Relaxed structures from a DFT study of C at the coincidence interface of Ir(111) with Ti(0001)

They can include metastable forms and reference structures, such as a clean host or a free molecule. Learned potentials proposed many of the starting structures, and made any amorphous part.

A periodic cell (Ir96Ti52), relaxed in r2SCAN with the first 29 atoms held:
148
Lattice="10.8748 0 0 -5.4374 9.4178 0 -5.4374 3.1393 22.3239" pbc="T T T"
Ti -0.002 6.284 19.04
Ti -1.006 3.312 19.089
Ti 2.098 4.224 19.104
Ti -5.723 4.814 19.077
Ti -2.835 5.494 19.104
Ti 3.073 6.9 19.089
Ti -4.778 7.693 19.085
Ti -2.073 8.639 19.089
Ti 0.731 9.132 19.104
Ti -7.268 9.715 19.085
Ti -4.272 10.86 19.085
Ti -1.306 11.481 19.077
Ti -9.289 11.973 19.077
Ir 2.733 3.051 21.202
Ir 5.435 3.144 21.175
Ir -2.685 3.217 21.197
Ir 0.084 3.154 21.236
Ir -4.169 5.532 21.202
Ir -1.327 5.504 21.198
Ir 1.336 5.526 21.198
Ir 3.996 5.493 21.197
Ir -2.755 7.774 21.236
Ir -0.015 7.821 21.198
Ir 2.666 7.923 21.236
Ir -1.316 10.141 21.197
Ir 1.43 10.268 21.202
Ir -5.53 7.881 21.323
Ir -4.059 10.115 21.323
Ir -6.73 10.272 21.323
Ir -0.02 1.565 1.172
Ir 2.699 1.581 1.172
Ir 5.457 1.574 1.171
Ir 8.158 1.557 1.172
Ir -1.403 3.921 1.197
Ir 1.317 3.915 1.196
Ir 4.064 3.91 1.171
Ir 6.784 3.948 1.171
Ir -2.713 6.327 1.195
Ir -0.002 6.285 1.23
Ir 2.745 6.252 1.198
Ir 5.45 6.296 1.172
Ir 1.391 8.611 1.195
Ir 4.094 8.629 1.173
Ir -4.079 8.659 1.172
Ir -1.348 8.678 1.197
Ir 1.354 0.797 3.388
Ir 4.079 0.805 3.394
Ir 6.797 0.786 3.396
Ir 9.509 0.783 3.388
Ir -0.019 3.137 3.392
Ir 2.713 3.144 3.396
Ir 5.436 3.144 3.397
Ir 8.14 3.138 3.394
Ir -1.37 5.5 3.401
Ir 1.361 5.49 3.402
Ir 4.088 5.49 3.394
Ir 6.796 5.502 3.395
Ir 2.732 7.841 3.393
Ir -2.717 7.872 3.393
Ir 0.005 7.86 3.402
Ir 5.444 7.854 3.388
Ir 1.355 2.345 5.606
Ir -1.363 2.363 5.605
Ir 4.079 2.352 5.613
Ir 6.8 2.366 5.612
Ir -2.736 4.726 5.607
Ir -0.009 4.707 5.598
Ir 2.714 4.695 5.608
Ir 5.427 4.713 5.613
Ir -4.091 7.076 5.606
Ir -1.365 7.077 5.598
Ir 1.367 7.067 5.599
Ir 4.075 7.065 5.605
Ir -5.439 9.423 5.603
Ir -2.717 9.422 5.605
Ir 0.016 9.43 5.608
Ir 2.731 9.429 5.606
Ir -0.023 1.575 7.83
Ir 2.735 1.568 7.828
Ir 5.454 1.584 7.828
Ir 8.151 1.592 7.828
Ir 1.345 3.889 7.803
Ir 4.076 3.908 7.828
Ir 6.777 3.938 7.828
Ir -1.394 3.956 7.805
Ir 2.709 6.24 7.805
Ir -2.748 6.314 7.803
Ir -0.002 6.282 7.77
Ir 5.421 6.271 7.829
Ir 1.4 8.646 7.803
Ir 4.087 8.618 7.83
Ir -4.068 8.656 7.83
Ir -1.321 8.652 7.804
Ir 1.29 5.435 10.001
Ir -1.382 5.588 10.002
Ir 0.087 7.827 9.999
Ir -0.086 3.135 10.088
Ir 2.681 3.072 10.126
Ir 5.437 3.144 10.149
Ir -2.736 3.236 10.122
Ir 4.003 5.438 10.122
Ir -4.124 5.563 10.126
Ir 2.766 7.783 10.086
Ir -5.427 7.884 10.126
Ir -2.685 7.93 10.087
Ir -6.776 10.179 10.127
Ir -4.115 10.201 10.127
Ir -1.272 10.174 10.121
Ir 1.438 10.212 10.125
Ti -2.096 2.063 12.22
Ti 1.005 2.974 12.238
Ti 3.85 3.729 12.249
Ti -1.167 4.843 12.243
Ti 1.827 5.989 12.242
Ti 4.701 6.572 12.222
Ti -3.369 7.064 12.237
Ti -0.66 8.004 12.241
Ti 2.367 8.804 12.237
Ti -2.602 10.209 12.22
Ti 0.286 10.887 12.249
Ti -4.133 4.222 12.25
Ti -5.433 9.421 12.288
Ti -3.759 2.604 14.499
Ti -0.847 3.312 14.527
Ti 2.085 4.156 14.498
Ti 5.066 4.862 14.501
Ti -2.881 5.54 14.499
Ti 0.001 6.279 14.459
Ti 2.994 7.031 14.529
Ti -2.148 8.498 14.527
Ti 0.797 9.146 14.498
Ti -1.303 11.378 14.499
Ti -4.976 7.74 14.555
Ti -7.123 9.862 14.554
Ti -4.211 10.661 14.554
Ti 0.846 2.973 16.797
Ti 3.759 3.68 16.826
Ti -4.135 4.325 16.826
Ti -1.227 5.043 16.772
Ti 1.684 5.841 16.772
Ti -6.236 6.555 16.826
Ti -3.293 7.204 16.798
Ti -0.464 7.962 16.771
Ti 2.441 8.672 16.797
Ti -2.557 10.164 16.826
Ti 0.37 10.84 16.825
Ti -7.523 11.547 16.828
Ti -5.44 9.421 16.866

A periodic cell (CIr96Ti52), relaxed in r2SCAN with the first 29 atoms held:
149
Lattice="10.8748 0 0 -5.4374 9.4178 0 -5.4374 3.1393 22.3239" pbc="T T T"
Ti -0.002 6.284 19.04
Ti -1.006 3.312 19.089
Ti 2.098 4.224 19.104
Ti -5.723 4.814 19.077
Ti -2.835 5.494 19.104
Ti 3.073 6.9 19.089
Ti -4.778 7.693 19.085
Ti -2.073 8.639 19.089
Ti 0.731 9.132 19.104
Ti -7.268 9.715 19.085
Ti -4.272 10.86 19.085
Ti -1.306 11.481 19.077
Ti -9.289 11.973 19.077
Ir 2.733 3.051 21.202
Ir 5.435 3.144 21.175
Ir -2.685 3.217 21.197
Ir 0.084 3.154 21.236
Ir -4.169 5.532 21.202
Ir -1.327 5.504 21.198
Ir 1.336 5.526 21.198
Ir 3.996 5.493 21.197
Ir -2.755 7.774 21.236
Ir -0.015 7.821 21.198
Ir 2.666 7.923 21.236
Ir -1.316 10.141 21.197
Ir 1.43 10.268 21.202
Ir -5.53 7.881 21.323
Ir -4.059 10.115 21.323
Ir -6.73 10.272 21.323
Ir -0.027 1.567 1.169
Ir 2.691 1.584 1.168
Ir 5.449 1.577 1.168
Ir 8.15 1.56 1.17
Ir -1.411 3.923 1.195
Ir 1.31 3.917 1.194
Ir 4.058 3.912 1.169
Ir 6.778 3.952 1.169
Ir -2.721 6.329 1.193
Ir -0.009 6.288 1.227
Ir 2.738 6.254 1.196
Ir 5.443 6.298 1.171
Ir 1.383 8.611 1.191
Ir 4.087 8.631 1.17
Ir -4.087 8.661 1.169
Ir -1.354 8.68 1.192
Ir 1.342 0.802 3.383
Ir 4.066 0.81 3.386
Ir 6.785 0.793 3.39
Ir 9.498 0.788 3.384
Ir -0.03 3.139 3.39
Ir 2.701 3.148 3.393
Ir 5.424 3.147 3.393
Ir 8.13 3.142 3.392
Ir -1.383 5.501 3.398
Ir 1.35 5.492 3.399
Ir 4.076 5.494 3.39
Ir 6.785 5.506 3.392
Ir 2.722 7.846 3.388
Ir -2.731 7.876 3.388
Ir -0.008 7.865 3.387
Ir 5.432 7.859 3.385
Ir -1.377 2.367 5.604
Ir 1.341 2.35 5.604
Ir 4.067 2.355 5.611
Ir 6.784 2.371 5.615
Ir -2.748 4.734 5.609
Ir -0.025 4.714 5.594
Ir 2.697 4.702 5.606
Ir 5.414 4.718 5.602
Ir -4.105 7.082 5.605
Ir -1.376 7.087 5.584
Ir 1.337 7.077 5.581
Ir 4.054 7.069 5.601
Ir -5.455 9.429 5.598
Ir -2.731 9.428 5.596
Ir -0.002 9.432 5.594
Ir 2.712 9.433 5.598
Ir -0.038 1.582 7.825
Ir 2.716 1.574 7.822
Ir 5.437 1.601 7.831
Ir 8.135 1.594 7.825
Ir 1.324 3.896 7.805
Ir 4.048 3.915 7.805
Ir 6.768 3.941 7.812
Ir -1.407 3.959 7.806
Ir -2.779 6.319 7.81
Ir -0.033 6.287 7.765
Ir 2.679 6.252 7.789
Ir 5.4 6.287 7.805
Ir 4.065 8.627 7.818
Ir -4.088 8.664 7.824
Ir -1.345 8.661 7.797
Ir 1.377 8.654 7.792
Ir 1.249 5.445 10.006
Ir -1.418 5.596 10.008
Ir 0.056 7.838 9.977
Ir -0.095 3.138 10.098
Ir 2.644 3.059 10.137
Ir 5.434 3.091 10.147
Ir -2.725 3.228 10.128
Ir 3.899 5.466 10.066
Ir -4.097 5.605 10.127
Ir 2.736 7.79 10.08
Ir -5.466 7.921 10.101
Ir -2.704 7.941 10.083
Ir -6.799 10.188 10.118
Ir -4.135 10.207 10.13
Ir -1.281 10.18 10.118
Ir 1.417 10.216 10.132
C 5.312 4.782 11.302
Ti -2.023 2.046 12.23
Ti -1.036 4.874 12.242
Ti 1.874 5.974 12.247
Ti 4.738 6.641 12.219
Ti -0.614 8.006 12.247
Ti 2.407 8.807 12.248
Ti -2.576 10.173 12.222
Ti 1.013 2.933 12.258
Ti 3.805 3.67 12.291
Ti -3.298 7.061 12.267
Ti -5.377 9.418 12.297
Ti 0.32 10.865 12.292
Ti -3.918 4.149 12.355
Ti -3.714 2.529 14.546
Ti -0.842 3.316 14.53
Ti 2.097 4.16 14.511
Ti -2.797 5.555 14.53
Ti 0.053 6.277 14.466
Ti 3.046 7.006 14.523
Ti -2.104 8.502 14.53
Ti 0.839 9.119 14.514
Ti -1.276 11.358 14.519
Ti 5.119 4.851 14.575
Ti -4.924 7.728 14.557
Ti -7.059 9.835 14.557
Ti -4.173 10.653 14.56
Ti 0.86 2.967 16.801
Ti 3.785 3.681 16.817
Ti -4.111 4.32 16.821
Ti -1.19 5.035 16.784
Ti 1.706 5.85 16.781
Ti -6.216 6.548 16.823
Ti -3.27 7.203 16.806
Ti -0.45 7.95 16.777
Ti 2.464 8.671 16.797
Ti -2.543 10.158 16.833
Ti 0.376 10.828 16.836
Ti -7.491 11.534 16.836
Ti -5.42 9.414 16.874

A periodic cell (CIr95Ti52), relaxed in r2SCAN with the first 29 atoms held:
148
Lattice="10.8748 0 0 -5.4374 9.4178 0 -5.4374 3.1393 22.3239" pbc="T T T"
Ti -0.002 6.284 19.04
Ti -1.006 3.312 19.089
Ti 2.098 4.224 19.104
Ti -5.723 4.814 19.077
Ti -2.835 5.494 19.104
Ti 3.073 6.9 19.089
Ti -4.778 7.693 19.085
Ti -2.073 8.639 19.089
Ti 0.731 9.132 19.104
Ti -7.268 9.715 19.085
Ti -4.272 10.86 19.085
Ti -1.306 11.481 19.077
Ti -9.289 11.973 19.077
Ir 2.733 3.051 21.202
Ir 5.435 3.144 21.175
Ir -2.685 3.217 21.197
Ir 0.084 3.154 21.236
Ir -4.169 5.532 21.202
Ir -1.327 5.504 21.198
Ir 1.336 5.526 21.198
Ir 3.996 5.493 21.197
Ir -2.755 7.774 21.236
Ir -0.015 7.821 21.198
Ir 2.666 7.923 21.236
Ir -1.316 10.141 21.197
Ir 1.43 10.268 21.202
Ir -5.53 7.881 21.323
Ir -4.059 10.115 21.323
Ir -6.73 10.272 21.323
Ir -0.033 1.608 1.178
Ir 2.684 1.622 1.181
Ir 5.444 1.611 1.175
Ir 8.145 1.597 1.176
Ir -1.417 3.963 1.201
Ir 1.307 3.956 1.199
Ir 4.055 3.95 1.174
Ir 6.772 3.987 1.173
Ir -0.014 6.322 1.234
Ir 2.735 6.294 1.202
Ir 5.439 6.336 1.178
Ir -2.725 6.366 1.202
Ir 1.379 8.649 1.201
Ir -4.091 8.699 1.183
Ir -1.363 8.713 1.206
Ir 4.082 8.669 1.181
Ir 6.778 0.848 3.393
Ir 9.489 0.848 3.391
Ir 1.33 0.863 3.403
Ir 4.061 0.867 3.405
Ir -0.037 3.205 3.395
Ir 2.693 3.218 3.405
Ir 5.415 3.209 3.397
Ir 8.122 3.206 3.401
Ir -1.39 5.562 3.412
Ir 1.34 5.556 3.409
Ir 4.07 5.554 3.398
Ir 6.778 5.566 3.409
Ir -2.737 7.932 3.407
Ir -0.016 7.918 3.409
Ir 2.713 7.901 3.405
Ir 5.422 7.914 3.398
Ir -1.377 2.449 5.606
Ir 1.335 2.45 5.61
Ir 4.047 2.444 5.615
Ir 6.775 2.446 5.607
Ir -2.757 4.807 5.624
Ir -0.03 4.809 5.62
Ir 2.688 4.797 5.634
Ir 5.398 4.793 5.624
Ir 4.043 7.144 5.627
Ir -4.122 7.155 5.627
Ir -1.396 7.164 5.62
Ir 1.34 7.151 5.62
Ir -5.465 9.507 5.613
Ir -2.755 9.512 5.609
Ir -0.018 9.512 5.606
Ir 2.708 9.506 5.602
Ir -0.034 1.691 7.816
Ir 2.688 1.702 7.83
Ir 5.426 1.696 7.81
Ir 8.141 1.688 7.798
Ir 4.043 4.028 7.844
Ir 6.758 4.033 7.844
Ir -1.41 4.059 7.819
Ir 1.303 4.051 7.849
Ir -2.779 6.397 7.839
Ir -0.039 6.42 7.824
Ir -4.115 8.742 7.839
Ir 4.041 8.71 7.846
Ir -1.394 8.777 7.804
Ir 1.373 8.754 7.798
Ir 2.668 6.393 7.902
Ir 5.376 6.364 7.851
Ir 0.005 8.077 9.96
Ir -6.799 10.3 10.026
Ir 1.407 10.34 10.018
Ir -2.742 3.31 10.145
Ir -0.066 3.282 10.124
Ir 2.609 3.254 10.115
Ir -1.441 5.715 10.083
Ir 1.244 5.686 10.147
Ir -5.526 7.941 10.088
Ir -2.746 8.057 10.124
Ir -4.139 10.341 10.137
Ir -1.382 10.344 10.086
Ir 5.397 3.246 10.165
Ir -4.179 5.634 10.161
Ir 3.967 5.59 10.16
Ti 2.691 8.118 10.816
Ti -2.274 1.742 12.146
Ti -0.472 7.28 12.121
Ti 3.883 3.536 12.248
Ti -1.205 4.506 12.222
Ti -3.254 6.883 12.228
Ti -5.332 9.297 12.179
Ti 0.279 10.605 12.176
Ti 1.041 2.717 12.264
Ti -4.132 4.06 12.255
Ti 4.767 6.52 12.33
Ti -2.5 9.849 12.262
Ti 1.99 5.762 12.433
C 2.998 7.726 12.926
Ti 1.229 8.533 14.016
Ti -7.083 9.424 14.353
Ti 7.168 2.314 14.47
Ti -0.842 2.968 14.475
Ti 5.13 4.64 14.515
Ti -2.823 5.295 14.485
Ti -0.01 5.944 14.488
Ti -1.868 8.305 14.496
Ti -4.159 10.415 14.543
Ti -1.248 11.181 14.523
Ti 2.103 3.841 14.564
Ti -4.732 7.579 14.562
Ti 3.148 6.692 14.762
Ti 2.424 8.658 16.727
Ti 0.852 2.864 16.811
Ti 3.788 3.641 16.827
Ti -4.105 4.211 16.817
Ti -1.207 4.905 16.776
Ti 1.656 5.705 16.798
Ti -3.169 7.123 16.779
Ti -0.383 7.915 16.751
Ti -5.494 9.305 16.825
Ti -2.559 10.051 16.811
Ti 0.376 10.708 16.797
Ti -7.469 11.411 16.811
Ti -6.062 6.437 16.855

A periodic cell (Ir96Ti52), relaxed in r2SCAN with the first 29 atoms held:
148
Lattice="10.8748 0 0 -5.4374 9.4178 0 -5.4374 3.1393 22.3239" pbc="T T T"
Ti -0.002 6.284 19.04
Ti -1.006 3.312 19.089
Ti 2.098 4.224 19.104
Ti -5.723 4.814 19.077
Ti -2.835 5.494 19.104
Ti 3.073 6.9 19.089
Ti -4.778 7.693 19.085
Ti -2.073 8.639 19.089
Ti 0.731 9.132 19.104
Ti -7.268 9.715 19.085
Ti -4.272 10.86 19.085
Ti -1.306 11.481 19.077
Ti -9.289 11.973 19.077
Ir 2.733 3.051 21.202
Ir 5.435 3.144 21.175
Ir -2.685 3.217 21.197
Ir 0.084 3.154 21.236
Ir -4.169 5.532 21.202
Ir -1.327 5.504 21.198
Ir 1.336 5.526 21.198
Ir 3.996 5.493 21.197
Ir -2.755 7.774 21.236
Ir -0.015 7.821 21.198
Ir 2.666 7.923 21.236
Ir -1.316 10.141 21.197
Ir 1.43 10.268 21.202
Ir -5.53 7.881 21.323
Ir -4.059 10.115 21.323
Ir -6.73 10.272 21.323
Ir -0.031 1.595 1.17
Ir 2.689 1.61 1.181
Ir 5.449 1.6 1.171
Ir 8.149 1.585 1.17
Ir 1.31 3.944 1.193
Ir 4.059 3.939 1.17
Ir -1.414 3.951 1.197
Ir 6.776 3.975 1.169
Ir -0.011 6.311 1.228
Ir 2.739 6.282 1.199
Ir 5.443 6.324 1.174
Ir -2.723 6.355 1.196
Ir 1.384 8.637 1.196
Ir -4.089 8.687 1.174
Ir -1.358 8.703 1.198
Ir 4.086 8.657 1.174
Ir 1.336 0.846 3.388
Ir 6.786 0.83 3.389
Ir 9.496 0.831 3.383
Ir 4.066 0.852 3.395
Ir -0.034 3.185 3.39
Ir 2.699 3.196 3.39
Ir 5.422 3.19 3.395
Ir 8.128 3.185 3.398
Ir -1.384 5.544 3.403
Ir 1.348 5.537 3.402
Ir 4.076 5.535 3.394
Ir 6.783 5.548 3.403
Ir -2.733 7.915 3.393
Ir -0.009 7.901 3.398
Ir 2.719 7.883 3.4
Ir 5.428 7.897 3.392
Ir -1.372 2.42 5.609
Ir 1.34 2.421 5.606
Ir 4.057 2.412 5.615
Ir 6.784 2.418 5.607
Ir -2.749 4.781 5.612
Ir -0.024 4.78 5.602
Ir 2.696 4.755 5.605
Ir 5.405 4.766 5.617
Ir -4.116 7.134 5.614
Ir -1.392 7.145 5.597
Ir 1.349 7.129 5.608
Ir 4.05 7.121 5.617
Ir -5.452 9.489 5.591
Ir -2.749 9.493 5.592
Ir -0.016 9.493 5.584
Ir 2.715 9.481 5.602
Ir -0.026 1.657 7.82
Ir 2.699 1.667 7.835
Ir 5.447 1.658 7.826
Ir 8.149 1.658 7.808
Ir -1.403 4.031 7.818
Ir 1.312 4.011 7.821
Ir 4.053 3.99 7.827
Ir 6.768 4.004 7.831
Ir 5.394 6.334 7.833
Ir -2.774 6.372 7.814
Ir -0.045 6.386 7.775
Ir -4.104 8.715 7.827
Ir 1.377 8.718 7.809
Ir -1.389 8.753 7.769
Ir 2.683 6.361 7.871
Ir 4.053 8.678 7.853
Ir -0.03 8.001 9.914
Ir 1.227 5.626 10.042
Ir -6.752 10.278 10.03
Ir 2.613 3.223 10.101
Ir -2.728 3.289 10.118
Ir 3.986 5.537 10.116
Ir -4.162 5.596 10.147
Ir -1.425 5.703 10.076
Ir -5.473 7.917 10.095
Ir -2.721 8.038 10.093
Ir -1.354 10.309 10.117
Ir 1.437 10.267 10.058
Ir -0.057 3.241 10.151
Ir 5.435 3.201 10.151
Ti 2.711 7.911 10.172
Ir -4.115 10.302 10.174
Ti -2.137 1.867 12.15
Ti 3.919 3.446 12.213
Ti -1.132 4.618 12.214
Ti -3.182 6.876 12.195
Ti -0.265 7.47 12.199
Ti -5.418 9.209 12.232
Ti 0.329 10.638 12.228
Ti 1.028 2.65 12.288
Ti -4.102 4.068 12.259
Ti 1.997 5.561 12.26
Ti 4.847 6.389 12.254
Ti -2.48 9.836 12.273
Ir 2.362 8.828 12.741
Ti 2.97 6.984 14.447
Ti -3.721 2.397 14.471
Ti -0.824 3.128 14.513
Ti 2.177 3.947 14.529
Ti 5.056 4.683 14.503
Ti -2.846 5.349 14.479
Ti 0.03 6.008 14.489
Ti -4.834 7.589 14.536
Ti -2.016 8.246 14.504
Ti -1.24 11.241 14.529
Ti 0.761 9.005 14.585
Ti -7.021 9.7 14.585
Ti -4.139 10.443 14.554
Ti 0.867 2.896 16.79
Ti 3.778 3.604 16.845
Ti -4.123 4.251 16.812
Ti -1.208 4.952 16.78
Ti 1.733 5.778 16.752
Ti -6.239 6.504 16.794
Ti -3.259 7.125 16.797
Ti -0.46 7.857 16.787
Ti 2.469 8.596 16.815
Ti -2.516 10.062 16.809
Ti 0.389 10.795 16.843
Ti -7.508 11.484 16.825
Ti -5.396 9.359 16.872

A slab (CIr96Ti52, net moment 12.6 μB), relaxed in r2SCAN with the first 29 atoms held:
149
Lattice="10.8748 0 0 -5.4374 9.4178 0 0 0 33.02" pbc="T T F"
Ti -0.003 6.283 13.247
Ti 9.043 0.296 13.292
Ti 1.164 1.442 13.292
Ti 4.13 2.063 13.284
Ti 7.022 2.554 13.284
Ti -1.007 3.311 13.296
Ti 2.098 4.223 13.311
Ti 5.151 4.813 13.284
Ti -2.836 5.494 13.311
Ti 3.072 6.899 13.296
Ti 6.096 7.692 13.292
Ti -2.074 8.638 13.296
Ti 0.731 9.131 13.311
Ir 4.12 0.722 15.404
Ir 6.867 0.849 15.409
Ir 2.732 3.05 15.409
Ir 5.435 3.143 15.382
Ir 0.083 3.153 15.443
Ir 8.189 3.216 15.404
Ir -1.328 5.503 15.405
Ir 1.335 5.525 15.405
Ir 3.995 5.492 15.404
Ir 6.705 5.531 15.409
Ir -2.756 7.773 15.443
Ir -0.016 7.82 15.405
Ir 2.665 7.922 15.443
Ir 1.378 0.697 15.53
Ir 9.582 0.853 15.53
Ir 5.344 7.88 15.53
C 0.193 5.657 6.261
Ti -0.251 7.688 6.298
Ti 0.001 0.135 6.506
Ti 5.791 1.321 6.523
Ti 8.786 2.104 6.508
Ti 6.469 4.293 6.521
Ti -1.709 5.003 6.515
Ti 2.194 5.841 6.507
Ti -3.382 7.294 6.499
Ti 2.564 8.752 6.507
Ti 3.682 3.415 6.563
Ti 0.64 3.548 6.559
Ti 2.968 0.678 6.706
Ti 4.794 6.745 6.729
Ti 0.076 6.037 8.466
Ti 1.17 1.38 8.638
Ti 7.113 2.609 8.623
Ti -1.932 8.252 8.626
Ti 0.828 9.068 8.623
Ti 9.195 0.457 8.711
Ti -0.98 3.33 8.733
Ti 4.897 4.807 8.688
Ti -3.173 5.613 8.717
Ti 4.28 1.929 8.78
Ti 2.165 4.068 8.753
Ti 2.959 7.122 8.774
Ti 6.055 7.99 8.76
Ti -1.253 5.076 10.95
Ti 2.839 0.701 10.97
Ti 0.828 2.987 11.006
Ti 6.703 4.281 11.041
Ti 1.686 5.833 10.982
Ti 4.697 6.556 11.006
Ti -3.267 7.212 11.044
Ti -0.42 7.93 10.967
Ti 2.44 8.692 11.04
Ti -0.016 0.072 11.079
Ti 5.844 1.388 11.055
Ti 8.753 2.133 11.057
Ti 3.763 3.683 11.075
Ir 5.452 0.018 17.704
Ir 8.163 0.048 17.727
Ir 1.39 2.331 17.727
Ir 4.093 2.348 17.708
Ir -1.349 2.4 17.729
Ir 6.796 2.38 17.708
Ir 0.019 4.714 17.701
Ir 2.72 4.694 17.705
Ir 5.417 4.704 17.707
Ir 8.135 4.722 17.704
Ir -1.372 7.051 17.701
Ir 1.349 7.087 17.701
Ir 4.037 7.059 17.729
Ir 6.754 7.054 17.727
Ir -2.692 9.392 17.729
Ir -0.001 0.005 17.76
Ir 0.004 1.579 19.936
Ir 2.731 1.561 19.927
Ir 5.446 1.573 19.92
Ir 8.162 1.593 19.927
Ir -1.358 3.945 19.923
Ir 1.36 3.923 19.924
Ir 4.072 3.922 19.92
Ir 6.793 3.938 19.92
Ir -2.725 6.288 19.924
Ir 0 6.284 19.92
Ir 2.704 6.277 19.924
Ir 5.419 6.281 19.927
Ir -4.076 8.633 19.936
Ir -1.347 8.63 19.923
Ir 1.366 8.642 19.924
Ir 4.073 8.64 19.936
Ir 4.081 0.79 22.147
Ir 6.797 0.79 22.148
Ir 2.718 3.144 22.148
Ir 5.437 3.145 22.142
Ir 8.154 3.147 22.147
Ir 4.077 5.497 22.147
Ir 6.796 5.5 22.147
Ir 1.362 0.79 22.151
Ir 9.514 0.793 22.152
Ir 0 3.148 22.151
Ir -1.359 5.5 22.151
Ir 1.358 5.499 22.151
Ir -2.715 7.851 22.151
Ir 0 7.853 22.151
Ir 2.715 7.852 22.152
Ir 5.436 7.851 22.152
Ir 0 0.006 24.358
Ir 2.721 0.005 24.358
Ir 5.439 0.006 24.359
Ir 8.156 0.007 24.359
Ir -1.36 2.363 24.358
Ir 1.36 2.36 24.359
Ir 4.079 2.359 24.357
Ir 6.797 2.362 24.357
Ir -2.72 4.716 24.359
Ir 0 4.715 24.361
Ir 2.718 4.713 24.359
Ir 5.436 4.714 24.357
Ir -4.079 7.069 24.359
Ir -1.358 7.069 24.361
Ir 1.359 7.068 24.361
Ir 4.076 7.068 24.358
Ir 0.001 1.575 26.53
Ir 2.72 1.574 26.529
Ir 5.441 1.576 26.529
Ir 8.158 1.575 26.529
Ir -1.36 3.931 26.531
Ir 1.358 3.928 26.531
Ir 4.078 3.928 26.529
Ir 6.796 3.931 26.529
Ir -2.718 6.287 26.532
Ir 0.001 6.285 26.532
Ir 2.72 6.282 26.531
Ir 5.437 6.285 26.529
Ir -4.077 8.639 26.529
Ir -1.357 8.64 26.531
Ir 1.363 8.638 26.532
Ir 4.079 8.638 26.53

A slab (CIr96Ti52, net moment 14.1 μB), relaxed in r2SCAN with the first 29 atoms held:
149
Lattice="10.8748 0 0 -5.4374 9.4178 0 0 0 33.02" pbc="T T F"
Ti -0.003 6.283 13.247
Ti 9.043 0.296 13.292
Ti 1.164 1.442 13.292
Ti 4.13 2.063 13.284
Ti 7.022 2.554 13.284
Ti -1.007 3.311 13.296
Ti 2.098 4.223 13.311
Ti 5.151 4.813 13.284
Ti -2.836 5.494 13.311
Ti 3.072 6.899 13.296
Ti 6.096 7.692 13.292
Ti -2.074 8.638 13.296
Ti 0.731 9.131 13.311
Ir 4.12 0.722 15.404
Ir 6.867 0.849 15.409
Ir 2.732 3.05 15.409
Ir 5.435 3.143 15.382
Ir 0.083 3.153 15.443
Ir 8.189 3.216 15.404
Ir -1.328 5.503 15.405
Ir 1.335 5.525 15.405
Ir 3.995 5.492 15.404
Ir 6.705 5.531 15.409
Ir -2.756 7.773 15.443
Ir -0.016 7.82 15.405
Ir 2.665 7.922 15.443
Ir 1.378 0.697 15.53
Ir 9.582 0.853 15.53
Ir 5.344 7.88 15.53
Ti 2.898 0.738 6.529
Ti 5.832 1.445 6.53
Ti 8.771 2.141 6.529
Ti 0.82 2.893 6.496
Ti 3.764 3.631 6.529
Ti 6.692 4.329 6.53
Ti -1.263 5.059 6.498
Ti 1.671 5.796 6.498
Ti 4.619 6.525 6.529
Ti -3.351 7.248 6.496
Ti -0.434 7.969 6.498
Ti 2.506 8.683 6.496
Ti 5.429 9.413 6.511
Ti -0.008 6.275 8.647
Ti 9.2 0.439 8.679
Ti 1.208 1.22 8.679
Ti 4.162 1.931 8.684
Ti 7.107 2.641 8.685
Ti -0.858 3.379 8.659
Ti 2.06 4.096 8.655
Ti 5.02 4.834 8.684
Ti -2.929 5.576 8.655
Ti 2.926 6.988 8.658
Ti 5.881 7.75 8.679
Ti -2.092 8.46 8.659
Ti 0.848 9.155 8.655
Ti 2.87 0.745 11.038
Ti 5.809 1.419 11.046
Ti 8.788 2.119 11.038
Ti 0.835 2.971 11.012
Ti 3.753 3.675 11.047
Ti 6.736 4.328 11.046
Ti -1.246 5.038 10.996
Ti 1.69 5.827 10.996
Ti 4.638 6.556 11.037
Ti -3.29 7.207 11.013
Ti -0.461 7.975 10.996
Ti 2.439 8.661 11.013
Ti 10.87 0.001 11.076
Ir 5.451 0.018 17.704
Ir 8.162 0.047 17.727
Ir 1.388 2.33 17.728
Ir 4.093 2.348 17.708
Ir -1.35 2.399 17.728
Ir 6.795 2.379 17.705
Ir 0.019 4.714 17.704
Ir 2.718 4.695 17.708
Ir 5.417 4.704 17.707
Ir 8.135 4.72 17.704
Ir -1.373 7.051 17.701
Ir 1.348 7.084 17.705
Ir 4.036 7.059 17.729
Ir 6.754 7.054 17.725
Ir -2.692 9.392 17.727
Ir -0.002 0.004 17.758
Ir 0.003 1.576 19.935
Ir 2.73 1.558 19.925
Ir 5.446 1.573 19.921
Ir 8.161 1.592 19.926
Ir -1.362 3.942 19.923
Ir 1.359 3.919 19.926
Ir 4.075 3.919 19.92
Ir 6.792 3.936 19.92
Ir -2.727 6.287 19.923
Ir -0.004 6.284 19.923
Ir 2.705 6.277 19.925
Ir 5.419 6.28 19.926
Ir -4.077 8.631 19.935
Ir -1.349 8.63 19.922
Ir 1.364 8.644 19.923
Ir 4.072 8.64 19.935
Ir 4.079 0.788 22.146
Ir 6.796 0.782 22.145
Ir 0.003 3.146 22.149
Ir 2.712 3.143 22.145
Ir 5.43 3.146 22.14
Ir 8.158 3.149 22.145
Ir -1.358 5.501 22.148
Ir 4.073 5.499 22.145
Ir 6.795 5.498 22.146
Ir -0.004 7.848 22.148
Ir 2.716 7.846 22.149
Ir 1.361 0.789 22.152
Ir 9.513 0.791 22.15
Ir 1.357 5.498 22.165
Ir -2.716 7.849 22.153
Ir 5.433 7.849 22.153
Ir 6.796 2.36 24.322
Ir 2.721 4.708 24.35
Ir -0.004 0.006 24.353
Ir 2.722 0.004 24.353
Ir 5.448 0.017 24.368
Ir 8.145 0.017 24.366
Ir 1.359 2.353 24.358
Ir 4.093 2.36 24.364
Ir 9.498 2.362 24.366
Ir -0.006 4.711 24.353
Ir 5.44 4.697 24.365
Ir 8.147 4.701 24.368
Ir -1.364 7.069 24.361
Ir 1.356 7.071 24.352
Ir 4.079 7.068 24.357
Ir 6.794 7.063 24.354
Ir 0.011 1.569 26.532
Ir 2.707 1.572 26.533
Ir 1.357 3.927 26.526
Ir -1.309 3.958 26.522
Ir 4.023 3.958 26.521
Ir -2.717 6.296 26.535
Ir -0.003 6.282 26.527
Ir 2.717 6.281 26.526
Ir 5.431 6.294 26.533
Ir -4.077 8.637 26.527
Ir -1.366 8.63 26.534
Ir 1.361 8.574 26.524
Ir 4.087 8.627 26.533
Ir 5.367 1.535 26.601
Ir 8.228 1.53 26.605
Ir 6.795 4.011 26.602
C 6.798 2.359 27.598
